Hf2OSe (P63/mmc)

Hf2OSe was derived from Hf2CSe (P63/mmc; itself a constructed crystal) by replacing C by O.

The geometry is from r2SCAN (our DFT code, 500 eV cutoff) under symmetry constraints. Values from PBEsol (our DFT code), the machine-learned potential SevenNet-0 and BLYP (VASP) follow a separate relaxation.

Computing times, on virtual CPUs of a shared AMD EPYC server
Method | k-points | One run
r2SCAN (our DFT code) | 14×14×3 | 71 s on 1 CPU
PBEsol (our DFT code) | 14×14×3 | 33 s on 1 CPU
BLYP (VASP) | 14×14×3 | not given
SCAN+rVV10 (VASP) | 14×14×3 | not given
SCAN (VASP) | 14×14×3 | not given
HSE06 (our DFT code) | 11×11×3 | 48 s on 8 CPUs
HSE12s+SOC (our DFT code) | 11×11×3 | 3.6 min on 16 CPUs
SevenNet-0 | n/a | under 1 s on 1 CPU
One run is the wall time to compute the 8-atom cell from scratch, at fixed geometry with those k-points, plus any analysis of its bands, orbitals and charges, which differs between methods.

The density of states is a broadened average over interpolated bands, and can be 20% or more from the value at the Fermi level itself.

The crystal is hexagonal (P63/mmc). Its primitive cell in extended XYZ format, in Å:
8
Lattice="3.2233 0 0 -1.6117 2.7915 0 0 0 13.5635" pbc="T T T"
O 0 0 0
O 0 0 6.782
Se 0 1.861 3.391
Se 1.612 0.93 10.173
Hf 0 1.861 8.218
Hf 1.612 0.93 5.345
Hf 1.612 0.93 1.436
Hf 0 1.861 12.127

At 0 K, PBEsol finds an imaginary vibration in a supercell of 400 atoms, which may only come from too few k-points.

Property | r2SCAN | PBEsol | SevenNet-0 | BLYP
Formation energy (eV/atom) | −1.578 | −1.580 | −1.664 | n/a
Volume per atom (Å³) | 15.26 | 14.92 | 15.07 | 16.17
Bulk modulus (GPa) | n/a | 167 | 181 | n/a
Density of states at E_F (states/eV per atom) | 0.24 | 0.33 | n/a | 0.32
Shear modulus (GPa) | n/a | 75 | 66 | n/a
Debye temperature from elasticity (K) | n/a | 329 | 312 | n/a
Highest phonon at Γ (cm⁻¹) | n/a | 368 | 386 | n/a

It has no band gap in r2SCAN, and the states at the Fermi level are mainly Hf d. It has none in HSE06 or HSE12s+SOC either.